Relaxed structures: F-43m InSb(110) on P63/mmc InGaO3(10-12)

3 cells of InSb(110) on 2 of InGaO3(10-12), with [001] along [1-210]; the film is strained by +1.8% and −3.7% in the plane and +0.2% along its normal. The learned potential PET-MAD placed the film on the substrate, for up to three pairs of terminations. DFT then relaxed up to 6 Å on each side of the interface, with the rest of the substrate held and the rest of the film rigid, and the same atoms of each slab alone.

The strained slab of F-43m InSb(110) alone (30 In and 30 Sb atoms), relaxed in r2SCAN+rVV10:
60
Lattice="6.643 0 0 0 13.3323 0 0 0 34.56" pbc="T T F"
Sb 4.484 1.554 6.592
Sb 4.483 5.998 6.593
Sb 4.484 10.442 6.593
In 3.05 3.775 7.45
In 3.049 8.22 7.449
In 3.05 12.665 7.449
In 5.82 1.554 9.101
In 5.82 5.998 9.102
In 5.82 10.443 9.102
Sb 0.899 3.776 9.225
Sb 0.899 8.22 9.225
Sb 0.899 12.665 9.225
Sb 4.277 1.551 11.496
In 2.574 3.772 11.496
Sb 4.277 5.995 11.496
In 2.574 8.216 11.496
Sb 4.277 10.439 11.496
In 2.574 12.66 11.496
In 5.895 1.55 13.809
Sb 0.955 3.773 13.809
In 5.895 5.994 13.809
Sb 0.955 8.217 13.809
In 5.895 10.438 13.809
Sb 0.955 12.661 13.809
Sb 4.277 1.551 16.122
In 2.574 3.772 16.123
Sb 4.277 5.995 16.122
In 2.574 8.216 16.123
Sb 4.277 10.439 16.122
In 2.574 12.66 16.123
In 5.895 1.55 18.436
Sb 0.955 3.773 18.436
In 5.895 5.994 18.436
Sb 0.955 8.217 18.436
In 5.895 10.438 18.436
Sb 0.955 12.661 18.436
Sb 4.277 1.551 20.749
In 2.574 3.772 20.749
Sb 4.277 5.995 20.749
In 2.574 8.216 20.749
Sb 4.277 10.439 20.749
In 2.574 12.66 20.749
In 5.895 1.55 23.062
Sb 0.955 3.773 23.062
In 5.895 5.994 23.062
Sb 0.955 8.217 23.062
In 5.895 10.438 23.062
Sb 0.955 12.661 23.062
Sb 4.228 1.556 25.338
Sb 4.228 6 25.338
Sb 4.228 10.444 25.338
In 2.514 3.778 25.439
In 2.514 8.222 25.439
In 2.514 12.666 25.439
In 6.376 1.553 27.105
In 6.376 5.997 27.105
In 6.376 10.441 27.105
Sb 1.161 3.775 27.949
Sb 1.161 8.219 27.949
Sb 1.161 12.663 27.949
